Relaxed point defects in Mg3CdSe4 (P-43m)

Each is one defect in a periodic cell, named by the atoms that it adds and removes. Nearby atoms may have rearranged, and its site needn't be the most stable one. Unless it was free, the lattice is the bulk crystal's, which may come from another functional.

As in place of one Se atom (AsCd6Mg18Se23, charge +3), loosely relaxed in HSE06:
48
Lattice="-5.9701 -5.9701 5.9701 -5.9701 5.9701 5.9701 -5.9701 0 -11.9401" pbc="T T T"
Se -10.461 -1.608 -7.406
Se -7.694 1.425 -7.444
Cd -5.777 0.198 -6.154
Mg -9.151 2.914 -5.984
Mg -8.795 -2.699 -5.835
Se -7.203 -1.285 -4.53
Se -10.513 1.514 -4.407
As -9.747 -3.589 -3.384
Mg -8.766 0.159 -3.187
Mg -2.997 0.026 -3.017
Mg -12.025 2.927 -2.963
Mg -12.394 -2.861 -2.709
Se -7.813 -4.285 -2.09
Se -10.213 -1.662 -1.953
Se -4.402 -1.527 -1.553
Se -7.437 1.58 -1.581
Se -13.628 1.587 -1.463
Se -10.455 4.311 -1.512
Mg -8.856 -2.9 -0.058
Cd -5.926 0.026 -0.064
Mg -8.948 2.885 -0.021
Cd -12.205 0.256 0.196
Se -10.238 -4.375 1.405
Se -13.375 -1.739 1.352
Se -7.432 -1.513 1.467
Se -10.347 1.43 1.511
Se -4.474 1.524 1.531
Se -7.579 4.388 1.529
Se -1.63 -1.588 1.598
Mg -11.777 3.11 2.804
Mg -11.811 -3.087 2.904
Mg -5.999 -2.979 3.004
Mg -8.873 -0.056 2.988
Mg -3.146 -0.071 2.992
Mg -6.019 2.919 2.975
Mg -14.567 -0.653 3.234
Se -7.555 -4.4 4.44
Se -10.408 -1.554 4.376
Se -4.493 4.445 4.411
Se -7.518 1.506 4.455
Cd -6.398 5.617 5.677
Mg -8.99 2.941 5.943
Mg -9.006 -3.002 6.002
Cd -6.006 -0.02 5.973
Cd -11.684 -0.347 6.25
Se -7.592 -1.492 7.512
Se -10.481 1.558 7.479
Mg -9.044 0.056 8.96

As in place of one Se atom (AsCd6Mg18Se23, charge +2, atomic moments summing to 0.5 μB), loosely relaxed in HSE06:
48
Lattice="-5.9701 -5.9701 5.9701 -5.9701 5.9701 5.9701 -5.9701 0 -11.9401" pbc="T T T"
Se -7.54 -1.559 -10.318
Se -7.673 1.433 -7.369
Mg -8.842 -2.716 -5.958
Cd -5.814 0.099 -6.035
Mg -9.106 2.949 -5.89
Se -7.227 -1.467 -4.479
Se -10.481 1.461 -4.376
As -9.948 -3.767 -3.76
Mg -8.796 0.004 -3.162
Mg -2.983 0.052 -3.069
Mg -11.957 2.938 -2.939
Mg -12.453 -2.939 -2.837
Se -10.148 -2.022 -2.105
Se -7.471 1.496 -1.597
Se -4.319 -1.492 -1.537
Se -13.585 1.561 -1.502
Se -10.416 4.362 -1.509
Mg -8.768 -3.069 -0.078
Cd -5.922 -0.007 -0.068
Mg -8.876 2.949 -0.045
Cd -12.273 0.325 0.332
Se -7.47 -1.521 1.446
Se -10.333 -4.327 1.451
Se -13.555 -1.555 1.538
Se -10.296 1.469 1.482
Se -4.469 1.52 1.524
Se -7.501 4.443 1.503
Mg -11.922 -2.991 2.945
Mg -5.984 -2.971 2.939
Mg -8.896 -0.066 2.984
Mg -3.106 -0.025 2.996
Mg -11.734 3.012 2.958
Mg -6.009 2.952 2.952
Mg -14.851 -0.107 3.213
Se -7.533 -4.38 4.416
Se -10.398 -1.564 4.386
Se -13.269 1.504 4.365
Se -7.52 1.527 4.438
Se -4.473 4.416 4.449
Se -4.511 -1.55 4.463
Cd -6.386 5.643 5.66
Mg -9.034 -2.999 5.966
Cd -11.862 -0.084 5.975
Cd -6.013 0.003 5.961
Mg -8.963 2.949 5.989
Se -7.629 -1.476 7.469
Se -10.446 1.537 7.49
Mg -9.061 0.03 8.964

As in place of one Se atom (AsCd6Mg18Se23, charge +1), relaxed in HSE06:
48
Lattice="-5.9701 -5.9701 5.9701 -5.9701 5.9701 5.9701 -5.9701 0 -11.9401" pbc="T T T"
Se -7.528 -1.528 -10.289
Se -7.683 1.472 -7.39
Se -10.47 4.509 -7.378
Cd -5.849 0.082 -6.07
Mg -8.93 -2.824 -5.911
Mg -9.075 2.971 -5.876
Se -7.262 -1.499 -4.524
Se -10.466 1.461 -4.368
As -10.206 -4.006 -3.986
Mg -12.456 -3.114 -3.114
Mg -8.87 -0.124 -3.147
Mg -2.97 0.034 -3.04
Mg -5.973 2.927 -3.021
Mg -11.9 2.988 -2.92
Se -10.195 -2.2 -2.215
Se -7.526 1.445 -1.608
Se -4.35 -1.475 -1.512
Se -13.527 1.59 -1.507
Se -10.333 4.432 -1.54
Mg -8.837 -3.095 -0.144
Cd -0.282 -0.068 -0.055
Mg -8.87 2.971 -0.053
Cd -5.963 0.006 -0.026
Cd -12.252 0.308 0.322
Se -7.542 -1.533 1.433
Se -10.344 -4.376 1.462
Se -10.309 1.515 1.494
Se -7.476 4.43 1.535
Se -13.516 -1.558 1.556
Se -4.489 1.542 1.557
Mg -6.023 -2.938 2.942
Mg -8.929 -0.049 2.986
Mg -3.115 -0.02 3.035
Mg -11.79 3.026 2.983
Mg -5.99 3 3.039
Mg -14.827 0.057 3.116
Se -7.543 -4.365 4.439
Se -10.438 -1.565 4.377
Se -13.21 1.491 4.447
Se -4.531 -1.545 4.471
Se -7.53 1.53 4.454
Mg -9.071 -2.978 5.956
Cd -11.825 -0.062 6.038
Cd -6.028 -0.006 5.996
Mg -8.947 2.989 6.002
Se -7.719 -1.432 7.462
Se -10.417 1.58 7.543
Mg -9.051 0.059 9.033

As in place of one Se atom (AsCd6Mg18Se23, atomic moments summing to 0.5 μB), relaxed in HSE06:
48
Lattice="-5.9701 -5.9701 5.9701 -5.9701 5.9701 5.9701 -5.9701 0 -11.9401" pbc="T T T"
Se -7.477 -1.462 -10.428
Se -7.606 1.492 -7.436
Mg -8.916 -3.073 -6.084
Cd -6.002 -0.032 -5.98
Mg -9 3.03 -5.939
Se -7.535 -1.586 -4.474
Se -10.422 1.518 -4.452
As -10.343 -4.463 -4.407
Mg -12.067 -3.104 -2.964
Mg -8.983 -0.047 -3.017
Mg -3.023 -0.023 -3.027
Mg -11.905 3.03 -3.025
Mg -5.992 2.967 -2.994
Se -10.454 -1.601 -1.593
Se -13.389 1.502 -1.614
Se -7.526 1.495 -1.559
Se -7.436 -4.404 -1.452
Se -4.45 -1.533 -1.535
Se -16.417 -1.45 -1.481
Se -10.39 4.445 -1.517
Mg -8.991 -2.983 -0.007
Cd -11.924 -0.034 -0.03
Cd -5.982 0.001 -0.012
Mg -8.946 2.958 -0.003
Se -10.449 -4.454 1.504
Se -13.469 -1.511 1.536
Se -7.536 -1.508 1.508
Se -10.42 1.515 1.513
Se -4.474 1.539 1.536
Se -7.496 4.424 1.529
Mg -6.004 -2.969 2.945
Mg -8.968 0.012 2.993
Mg -3.033 -0.016 2.982
Mg -11.944 2.98 2.968
Mg -5.968 3.008 3.027
Mg -14.83 0.028 3.093
Se -7.594 -4.392 4.36
Se -4.469 -1.561 4.429
Se -10.444 -1.523 4.425
Se -7.501 1.527 4.457
Cd -6.048 -5.783 5.935
Mg -9.008 -2.975 5.957
Cd -11.907 -0.001 6.016
Cd -5.978 -0.028 5.977
Mg -8.936 3.014 5.974
Se -7.526 -1.563 7.491
Se -10.387 1.555 7.511
Mg -8.952 -0.008 8.95
